Relaxed surfaces of MgPdAu2 (P4/mmm)

Miller indices refer to the conventional cell with roughly a = 4.0 Å, c = 4.1 Å. A slab's termination, or an adsorbate's site, needn't be the most stable one. Unless it was free, the lattice is the bulk crystal's, which may come from another functional.

A (111) slab (8 Au, 4 Mg and 4 Pd atoms), relaxed in RPBE:
16
Lattice="5.8016 0 0 2.9008 5.0381 0 0 0 21.4351" pbc="T T F"
Au 1.465 0.879 7.122
Au 4.337 0.879 7.122
Pd 2.901 3.357 7.24
Mg 5.802 3.369 7.166
Mg 2.901 1.697 9.496
Pd 5.802 1.703 9.535
Au 4.353 4.233 9.544
Au 7.25 4.233 9.544
Pd 2.901 0.022 11.9
Mg 5.802 0.028 11.939
Au 4.353 2.53 11.891
Au 7.25 2.53 11.891
Pd 2.901 3.406 14.196
Au 1.436 0.846 14.314
Au 4.365 0.846 14.314
Mg 5.802 3.394 14.269

A (111) slab with H added as an adsorbate (24 Au, 1 H, 12 Mg and 12 Pd atoms), relaxed in RPBE with the first 24 atoms held:
49
Lattice="8.7024 5.0381 0 -8.7024 5.0381 0 0 0 21.4351" pbc="T T F"
Au -1.465 0.879 5.872
Au 1.465 0.879 5.872
Mg -5.802 3.369 5.916
Mg 0 3.369 5.916
Mg 5.802 3.369 5.916
Au -4.365 5.917 5.872
Au -1.436 5.917 5.872
Au 1.436 5.917 5.872
Au 4.365 5.917 5.872
Pd -2.901 3.357 5.99
Pd 2.901 3.357 5.99
Pd 0 8.395 5.99
Mg -2.901 1.697 8.246
Mg 2.901 1.697 8.246
Mg 0 6.735 8.246
Pd 0 1.703 8.285
Au -7.25 4.233 8.294
Au -4.353 4.233 8.294
Au -1.448 4.233 8.294
Au 1.448 4.233 8.294
Au 4.353 4.233 8.294
Au 7.25 4.233 8.294
Pd -2.901 6.741 8.285
Pd 2.901 6.741 8.285
Au -4.362 2.531 10.644
Au -1.457 2.535 10.64
Au 4.346 2.527 10.636
Pd -5.804 5.06 10.644
Pd -0.006 5.069 10.641
Au 1.446 7.573 10.632
Mg -0.003 0.032 10.683
Au 1.432 2.508 10.66
Mg -2.901 5.071 10.69
Mg 2.89 5.065 10.689
Pd 5.794 5.055 10.653
Au -1.452 7.587 10.664
Pd -2.921 3.416 12.942
Pd 2.885 3.396 12.942
Au -1.487 0.863 13.034
Mg -5.814 3.394 13.022
Mg -0.02 3.418 13.028
Mg 5.774 3.395 13.035
Pd 0.005 8.466 12.977
Au 1.432 0.915 13.119
Au -4.337 5.887 13.06
Au -1.471 5.891 13.061
Au 1.452 5.876 13.057
Au 4.305 5.882 13.065
H 0.973 9.456 14.025

A (111) slab with H added as an adsorbate (24 Au, 1 H, 12 Mg and 12 Pd atoms), relaxed in RPBE with the first 24 atoms held:
49
Lattice="8.7024 5.0381 0 -8.7024 5.0381 0 0 0 21.4351" pbc="T T F"
Au -1.465 0.879 5.872
Au 1.465 0.879 5.872
Mg -5.802 3.369 5.916
Mg 0 3.369 5.916
Mg 5.802 3.369 5.916
Au -4.365 5.917 5.872
Au -1.436 5.917 5.872
Au 1.436 5.917 5.872
Au 4.365 5.917 5.872
Pd -2.901 3.357 5.99
Pd 2.901 3.357 5.99
Pd 0 8.395 5.99
Mg -2.901 1.697 8.246
Mg 2.901 1.697 8.246
Mg 0 6.735 8.246
Pd 0 1.703 8.285
Au -7.25 4.233 8.294
Au -4.353 4.233 8.294
Au -1.448 4.233 8.294
Au 1.448 4.233 8.294
Au 4.353 4.233 8.294
Au 7.25 4.233 8.294
Pd -2.901 6.741 8.285
Pd 2.901 6.741 8.285
Au -4.352 2.527 10.638
Au -1.442 2.515 10.649
Au 1.442 2.515 10.649
Au 4.352 2.527 10.638
Pd 0 5.063 10.642
Au -1.451 7.573 10.647
Au 1.451 7.573 10.647
Mg 0 0.025 10.679
Pd -5.802 5.054 10.656
Mg -2.896 5.062 10.688
Mg 2.896 5.062 10.688
Pd 5.802 5.054 10.656
Pd -2.897 3.392 12.945
Pd 2.897 3.392 12.945
Mg -5.785 3.381 13.024
Mg 0 3.42 13.019
Mg 5.785 3.381 13.024
Pd 0 8.462 12.972
Au -1.482 0.875 13.101
Au 1.482 0.875 13.101
Au -4.326 5.871 13.067
Au -1.467 5.882 13.056
Au 1.467 5.882 13.056
Au 4.326 5.871 13.067
H 0 9.983 13.901

A (111) slab with CO added as an adsorbate (24 Au, 1 C, 12 Mg, 1 O and 12 Pd atoms), relaxed in RPBE with the first 24 atoms held:
50
Lattice="8.7024 5.0381 0 -8.7024 5.0381 0 0 0 21.4351" pbc="T T F"
Au -1.465 0.879 5.872
Au 1.465 0.879 5.872
Mg -5.802 3.369 5.916
Mg 0 3.369 5.916
Mg 5.802 3.369 5.916
Au -4.365 5.917 5.872
Au -1.436 5.917 5.872
Au 1.436 5.917 5.872
Au 4.365 5.917 5.872
Pd -2.901 3.357 5.99
Pd 2.901 3.357 5.99
Pd 0 8.395 5.99
Mg -2.901 1.697 8.246
Mg 2.901 1.697 8.246
Mg 0 6.735 8.246
Pd 0 1.703 8.285
Au -7.25 4.233 8.294
Au -4.353 4.233 8.294
Au -1.448 4.233 8.294
Au 1.448 4.233 8.294
Au 4.353 4.233 8.294
Au 7.25 4.233 8.294
Pd -2.901 6.741 8.285
Pd 2.901 6.741 8.285
Au -4.348 2.519 10.63
Au -1.433 2.497 10.634
Pd -5.799 5.057 10.647
Au -1.463 7.535 10.634
Au 1.452 7.557 10.63
Mg 0.004 0.014 10.693
Au 1.473 2.545 10.691
Au 4.334 2.545 10.691
Pd 0.005 5.034 10.658
Pd 5.802 5.034 10.658
Mg -2.9 5.052 10.693
Mg 2.903 5.057 10.683
Pd -2.879 3.344 12.941
Pd -0.013 8.382 12.941
Mg -0.024 3.336 13.022
Au 1.463 5.861 13.033
Au 4.347 5.862 13.033
Mg -2.868 8.375 13.022
Mg 2.905 8.38 13.027
Au -7.277 5.779 13.066
Au -4.318 5.779 13.066
Au -1.459 5.832 13.072
Au 7.269 5.832 13.072
Pd 2.905 3.265 13.15
C 2.905 3.298 15.067
O 2.905 3.349 16.222
